Relaxed structures: Pm-3m YZn(100) on I4/mmm MoSi2(001)

4 cells of YZn(100) on 5 of MoSi2(001), with [001] along [120]; the film is strained by +0.6% and +0.6% in the plane and −0.6% along its normal. The learned potential PET-MAD placed the film on the substrate, for up to three pairs of terminations. DFT then relaxed up to 6 Å on each side of the interface, with the rest of the substrate held and the rest of the film rigid, and the same atoms of each slab alone.

The interface (15 Mo, 30 Si, 16 Y and 16 Zn atoms), relaxed in r2SCAN+rVV10:
77
Lattice="3.1979 6.3958 0 -6.3958 3.1979 0 0 0 38.4" pbc="T T F"
Si -1.597 1.596 6.958
Si -4.794 4.794 6.958
Si -1.597 4.794 6.958
Si 1.601 4.794 6.958
Si -1.596 7.992 6.958
Mo -3.198 3.196 8.198
Mo 0 3.196 8.198
Mo -3.198 6.394 8.198
Mo 0 6.394 8.198
Mo 3.198 6.394 8.198
Si -1.599 1.598 9.454
Si -4.796 4.795 9.454
Si -1.599 4.795 9.454
Si 1.599 4.795 9.454
Si -1.598 7.993 9.454
Si 0 0 10.758
Si -3.198 3.198 10.758
Si 0 3.198 10.758
Si -3.198 6.396 10.758
Si 0 6.396 10.758
Mo -1.599 1.599 12.029
Mo -4.797 4.797 12.029
Mo -1.599 4.797 12.029
Mo 1.599 4.797 12.029
Mo -1.599 7.995 12.029
Si -6.391 3.199 13.324
Si -3.199 3.203 13.324
Si 0.001 3.193 13.324
Si -3.203 6.395 13.324
Si 0 6.396 13.348
Si -4.797 4.797 14.641
Si -1.63 1.598 14.664
Si -1.569 4.799 14.664
Si 1.597 4.828 14.664
Si -1.598 7.965 14.664
Mo -0.001 0.048 15.895
Mo -3.246 3.197 15.895
Mo 0.047 3.199 15.895
Mo -3.197 6.349 15.895
Mo 0 6.396 16.039
Si -1.56 1.794 17.181
Si -1.638 4.602 17.181
Si 1.793 4.759 17.181
Si -1.793 8.034 17.18
Si -4.797 4.797 17.312
Y -3.405 2.607 19.224
Y 0.205 3.79 19.225
Y -2.606 6.19 19.224
Y 2.606 6.602 19.225
Zn 0.002 6.394 21.053
Zn -4.8 4.797 21.158
Zn -1.599 3.186 21.398
Zn -3.208 7.988 21.398
Y -0.834 0.858 22.887
Y -4.068 2.361 22.882
Y 0.861 4.024 22.887
Y -2.369 5.523 22.882
Zn -1.603 3.192 24.675
Zn -4.8 4.79 24.675
Zn -0.004 6.389 24.675
Zn -3.201 7.988 24.675
Y -0.803 0.793 26.441
Y -4.001 2.392 26.441
Y 0.796 3.991 26.441
Y -2.402 5.59 26.441
Zn -1.6 3.193 28.191
Zn -4.798 4.792 28.191
Zn -0.001 6.391 28.191
Zn -3.199 7.99 28.191
Y -0.805 0.788 29.976
Y -4.003 2.387 29.976
Y 0.794 3.986 29.976
Y -2.404 5.585 29.976
Zn -1.601 3.186 31.555
Zn -4.799 4.785 31.555
Zn -0.002 6.384 31.555
Zn -3.2 7.983 31.555

The strained slab of Pm-3m YZn(100) alone (16 Y and 16 Zn atoms), relaxed in r2SCAN+rVV10:
32
Lattice="3.1979 6.3958 0 -6.3958 3.1979 0 0 0 25.6" pbc="T T F"
Y -0.803 0.793 6.71
Y -4.002 2.392 6.71
Y 0.796 3.99 6.71
Y -2.402 5.589 6.71
Zn -1.602 3.192 8.324
Zn -4.8 4.792 8.326
Zn -0.003 6.39 8.321
Zn -3.201 7.989 8.324
Y -0.803 0.792 10.175
Y -4.001 2.392 10.175
Y 0.795 3.991 10.175
Y -2.402 5.59 10.175
Zn -1.602 3.192 11.962
Zn -4.8 4.791 11.962
Zn -0.003 6.39 11.962
Zn -3.201 7.989 11.962
Y -0.803 0.794 13.729
Y -4.001 2.393 13.729
Y 0.796 3.992 13.729
Y -2.402 5.591 13.729
Zn -1.6 3.194 15.478
Zn -4.798 4.793 15.478
Zn -0.001 6.392 15.478
Zn -3.199 7.991 15.478
Y -0.805 0.788 17.264
Y -4.003 2.387 17.264
Y 0.794 3.986 17.264
Y -2.404 5.585 17.264
Zn -1.601 3.187 18.842
Zn -4.799 4.785 18.842
Zn -0.002 6.384 18.842
Zn -3.2 7.983 18.842

The interface (15 Mo, 30 Si, 16 Y and 16 Zn atoms), relaxed in r2SCAN+rVV10:
77
Lattice="3.1979 6.3958 0 -6.3958 3.1979 0 0 0 38.4" pbc="T T F"
Si -1.597 1.596 7.369
Si -4.794 4.794 7.369
Si -1.597 4.794 7.369
Si 1.601 4.794 7.369
Si -1.596 7.992 7.369
Mo -3.198 3.196 8.609
Mo 0 3.196 8.609
Mo -3.198 6.394 8.609
Mo 0 6.394 8.609
Mo 3.198 6.394 8.609
Si -1.599 1.598 9.865
Si -4.796 4.795 9.865
Si -1.599 4.795 9.865
Si 1.599 4.795 9.865
Si -1.598 7.993 9.865
Si 0 0 11.168
Si -3.198 3.198 11.168
Si 0 3.198 11.168
Si -3.198 6.396 11.168
Si 0 6.396 11.168
Mo -1.599 1.599 12.44
Mo -4.797 4.797 12.44
Mo -1.599 4.797 12.44
Mo 1.599 4.797 12.44
Mo -1.599 7.995 12.44
Si 0 0 13.718
Si -3.209 3.191 13.74
Si 0.007 3.187 13.74
Si -3.205 6.406 13.74
Si 0.01 6.403 13.74
Si -1.599 4.797 15.035
Si -1.601 1.629 15.071
Si -4.767 4.798 15.071
Si 1.568 4.796 15.071
Si -1.598 7.964 15.071
Mo -0.001 0 16.283
Mo -3.171 3.182 16.356
Mo 0.015 3.226 16.357
Mo -3.214 6.368 16.355
Mo -0.029 6.412 16.356
Si -1.601 4.797 17.507
Si -1.598 1.357 17.622
Si -5.038 4.794 17.622
Si 1.841 4.799 17.623
Si -1.602 8.236 17.622
Zn -0.945 3.007 19.127
Zn -3.39 4.139 19.128
Zn 0.188 5.452 19.124
Zn -2.257 6.585 19.126
Y 0 0 19.79
Y 1.598 3.198 20.407
Y 0 7.992 20.408
Y -1.599 4.797 21.211
Zn -0.704 2.118 22.215
Zn -4.278 3.901 22.214
Zn 1.08 5.691 22.217
Zn -2.495 7.475 22.216
Y 0 0 24.119
Y -3.197 1.599 24.119
Y 1.599 3.198 24.119
Y -1.598 4.796 24.119
Zn -0.799 2.398 25.886
Zn -3.997 3.997 25.886
Zn 0.8 5.596 25.886
Zn -2.398 7.195 25.886
Y -1.599 4.795 27.634
Y -4.797 6.394 27.634
Y 0 7.993 27.634
Y -3.198 9.592 27.634
Zn -0.8 2.397 29.466
Zn -3.997 3.996 29.466
Zn 0.799 5.595 29.466
Zn -2.399 7.194 29.466
Y -1.602 4.789 31.083
Y -4.799 6.388 31.083
Y -0.003 7.987 31.083
Y -3.2 9.586 31.083

The strained slab of Pm-3m YZn(100) alone (16 Y and 16 Zn atoms), relaxed in r2SCAN+rVV10:
32
Lattice="3.1979 6.3958 0 -6.3958 3.1979 0 0 0 25.6" pbc="T T F"
Zn -0.946 2.866 6.616
Zn -3.506 4.145 6.616
Zn 0.334 5.426 6.616
Zn -2.226 6.706 6.615
Y -3.185 9.583 7.997
Y -4.784 6.385 8.245
Y 0.013 7.984 8.246
Y -1.586 4.786 8.565
Zn -0.732 2.224 10.086
Zn -4.148 3.932 10.085
Zn 0.976 5.64 10.086
Zn -2.44 7.348 10.086
Y -1.586 4.786 11.884
Y -4.784 6.385 11.884
Y 0.013 7.984 11.884
Y -3.185 9.583 11.884
Zn -0.786 2.388 13.65
Zn -3.984 3.987 13.65
Zn 0.813 5.586 13.65
Zn -2.385 7.184 13.65
Y -1.586 4.785 15.399
Y -4.784 6.383 15.399
Y 0.013 7.982 15.399
Y -3.185 9.581 15.399
Zn -0.787 2.387 17.231
Zn -3.985 3.986 17.231
Zn 0.812 5.585 17.231
Zn -2.386 7.184 17.231
Y -1.589 4.779 18.847
Y -4.787 6.378 18.847
Y 0.01 7.977 18.847
Y -3.188 9.576 18.847
